Relaxed structures from a DFT study of the etch step (*O)3SiF + PF5(g) → (*O)2SiF2 + *OPF4 (PF5 breaking the Si-O back bond) on α-cristobalite SiO2(101) with 4.9 single silanols per nm²

They can include metastable forms, forms that only their symmetry keeps from distorting, and reference structures, such as a clean host or a free molecule. Many lattices were held, and may come from another functional. Learned potentials proposed many of the starting structures, and made any amorphous part.

A slab (6 F, 15 H, 63 O, 1 P and 32 Si atoms), relaxed in r2SCAN+rVV10 with the first 40 atoms held:
117
Lattice="12.8567 0 0 -2.0524 12.6918 0 0 0 25" pbc="T T F"
H 7.08 2.814 6
H 3.353 5.987 6
H -0.375 9.16 6
H 8.755 12.333 6
H 1.73 0.184 6.474
H 10.859 3.357 6.474
H 7.132 6.53 6.474
H 3.405 9.703 6.474
O 5.86 1.102 7.332
O 2.133 4.275 7.332
O 11.262 7.448 7.332
O 7.535 10.621 7.332
Si 6.589 2.542 7.355
Si 2.862 5.715 7.355
Si -0.866 8.888 7.355
Si 8.264 12.061 7.355
Si 2.254 0.295 7.843
O 9.267 0.518 7.774
Si 11.383 3.467 7.843
O 5.539 3.691 7.774
Si 7.656 6.64 7.843
O 1.812 6.864 7.774
Si 3.929 9.813 7.843
O 10.941 10.037 7.774
O 0 2.816 7.898
O 9.129 5.989 7.898
O 5.402 9.162 7.898
O 1.675 12.335 7.898
Si 5.232 0.017 8.345
O 2.383 1.84 8.29
Si 1.505 3.19 8.345
O 11.512 5.013 8.29
Si 10.634 6.363 8.345
O 7.785 8.186 8.29
Si 6.907 9.536 8.345
O 4.058 11.358 8.29
O 7.806 2.577 8.414
O 4.078 5.75 8.414
O 0.351 8.923 8.414
O 9.481 12.096 8.414
Si 9.102 1.719 8.859
O 10.412 2.666 8.866
Si 5.37 4.889 8.851
O 6.68 5.837 8.863
Si 1.651 8.061 8.854
O 2.954 9.022 8.868
Si 10.771 11.237 8.854
O -0.771 12.18 8.867
O 1.6 3.908 9.782
O 10.759 7.049 9.796
O 6.897 10.156 9.838
O 5.267 0.567 9.872
O 5.131 4.276 10.329
O 1.471 7.456 10.34
O 8.932 1.215 10.408
O 10.458 10.717 10.35
O 9.069 5.609 11.12
O 0.418 2.094 11.165
Si 1.037 3.586 11.248
Si 10.084 6.862 11.239
O 5.693 8.242 11.197
O 1.686 11.551 11.212
Si 4.581 0.238 11.295
Si 6.293 9.741 11.273
O -0.09 4.662 11.642
O 9.199 8.157 11.574
O 3.605 1.459 11.674
O 5.094 10.761 11.671
Si 9.646 1.671 11.784
O 7.247 3.803 11.839
Si 5.731 4.369 11.829
Si 1.954 7.628 11.878
O -0.436 10.092 11.908
Si 11.011 10.87 11.863
O 11.065 0.954 11.957
O 9.79 3.267 11.955
O 3.46 7.08 12.068
Si 8.691 4.45 12.165
Si 12.625 1.157 12.313
O 2.251 3.651 12.317
O 5.785 5.893 12.337
O 1.949 9.182 12.302
Si 1.06 10.521 12.31
O -1.566 12.41 12.263
O 11.207 6.649 12.375
Si 5.025 7.316 12.366
O 7.427 9.908 12.404
O 5.713 0.082 12.476
Si 3.441 2.651 12.757
O 4.824 3.481 12.832
Si -0.325 5.798 12.78
O 0.943 6.801 12.821
Si 8.795 9.139 12.79
O 9.973 10.238 12.929
Si 4.505 11.491 12.961
O 8.724 1.23 13.084
O 8.767 5.146 13.635
O -0.068 1.89 13.755
O 5.217 8.035 13.803
F 3.584 10.549 13.831
O 1.023 11.271 13.761
F 5.628 11.831 14
H 0.827 1.904 14.132
O 8.48 8.302 14.143
O 2.977 2.009 14.182
O -0.52 5.119 14.23
H 8.85 7.411 14.214
H 6.116 8.102 14.152
H 3.253 1.099 14.346
H -0.621 4.16 14.255
H 8.521 4.589 14.382
H 1.649 10.924 14.404
P 8.999 1.512 14.603
F 7.841 2.653 14.614
F 10.127 0.405 14.703
F 10.033 2.614 14.967
F 8.264 0.858 15.792

A slab (6 F, 15 H, 63 O, 1 P and 32 Si atoms), relaxed in r2SCAN+rVV10 with the first 40 atoms held:
117
Lattice="12.8567 0 0 -2.0524 12.6918 0 0 0 25" pbc="T T F"
H 7.08 2.814 6
H 3.353 5.987 6
H -0.375 9.16 6
H 8.755 12.333 6
H 1.73 0.184 6.474
H 10.859 3.357 6.474
H 7.132 6.53 6.474
H 3.405 9.703 6.474
O 5.86 1.102 7.332
O 2.133 4.275 7.332
O 11.262 7.448 7.332
O 7.535 10.621 7.332
Si 6.589 2.542 7.355
Si 2.862 5.715 7.355
Si -0.866 8.888 7.355
Si 8.264 12.061 7.355
Si 2.254 0.294 7.843
O 9.266 0.518 7.774
Si 11.383 3.467 7.843
O 5.539 3.691 7.774
Si 7.656 6.64 7.843
O 1.812 6.864 7.774
Si 3.929 9.813 7.843
O 10.942 10.037 7.774
O 0 2.816 7.898
O 9.129 5.989 7.898
O 5.402 9.162 7.898
O 1.675 12.335 7.898
Si 5.232 0.017 8.345
O 2.383 1.84 8.29
Si 1.505 3.19 8.345
O 11.512 5.013 8.29
Si 10.634 6.363 8.345
O 7.785 8.186 8.29
Si 6.907 9.536 8.345
O 4.058 11.358 8.29
O 7.806 2.577 8.414
O 4.078 5.75 8.414
O 0.351 8.923 8.414
O 9.48 12.096 8.414
Si 9.105 1.719 8.867
O 10.413 2.666 8.861
Si 5.376 4.892 8.854
O 6.68 5.842 8.86
Si 1.648 8.062 8.858
O 2.955 9.017 8.869
Si 10.772 11.237 8.855
O -0.772 12.182 8.868
O 1.58 3.866 9.802
O 10.76 7.098 9.77
O 6.883 10.156 9.835
O 5.247 0.577 9.867
O 8.946 1.23 10.424
O 5.187 4.301 10.351
O 1.443 7.477 10.352
O 10.465 10.715 10.351
O 9.033 5.663 11.032
O 0.227 2.143 11.211
Si 10.036 6.925 11.184
O 5.663 8.214 11.167
Si 6.239 9.724 11.246
O 1.663 11.559 11.219
Si 4.574 0.238 11.295
Si 0.97 3.58 11.258
O 9.136 8.206 11.517
O -0.098 4.729 11.614
O 4.993 10.696 11.611
O 3.6 1.457 11.696
Si 9.565 1.74 11.838
O 9.801 3.333 11.861
Si 5.729 4.416 11.875
Si 1.914 7.651 11.894
Si 10.968 10.899 11.878
O 7.266 3.92 11.989
O -0.469 10.147 11.982
Si 8.75 4.536 12.147
O 3.413 7.089 12.082
O 10.925 0.965 12.185
O 2.18 3.603 12.334
O 11.167 6.738 12.321
O 1.922 9.203 12.328
Si 1.044 10.553 12.344
O -1.663 12.449 12.266
O 5.733 0.076 12.437
Si 12.516 1.186 12.394
O 5.733 5.931 12.404
Si 4.975 7.349 12.371
O 7.358 9.91 12.39
Si -0.395 5.858 12.733
Si 3.419 2.655 12.766
O 4.791 3.505 12.823
O 0.897 6.823 12.846
Si 8.735 9.155 12.762
O 9.909 10.255 12.918
Si 4.546 11.502 12.92
O 8.439 1.44 13.027
O 8.986 5.21 13.612
O -0.05 1.895 13.828
O 5.152 8.125 13.78
O 1.048 11.29 13.796
F 5.824 11.767 13.788
F 3.653 10.654 13.914
H 9.844 5.032 14.03
O -0.821 5.149 14.135
H 8.734 7.369 14.128
H 6.044 8.193 14.144
O 8.439 8.29 14.102
H 0.865 1.847 14.151
O 2.968 2.056 14.213
H -0.505 4.25 14.297
H 1.781 11.034 14.366
H 3.399 1.249 14.515
F 6.852 1.269 14.637
P 8.358 1.784 14.555
F 9.864 2.37 14.569
F 7.867 3.156 15.076
F 8.775 0.765 15.634
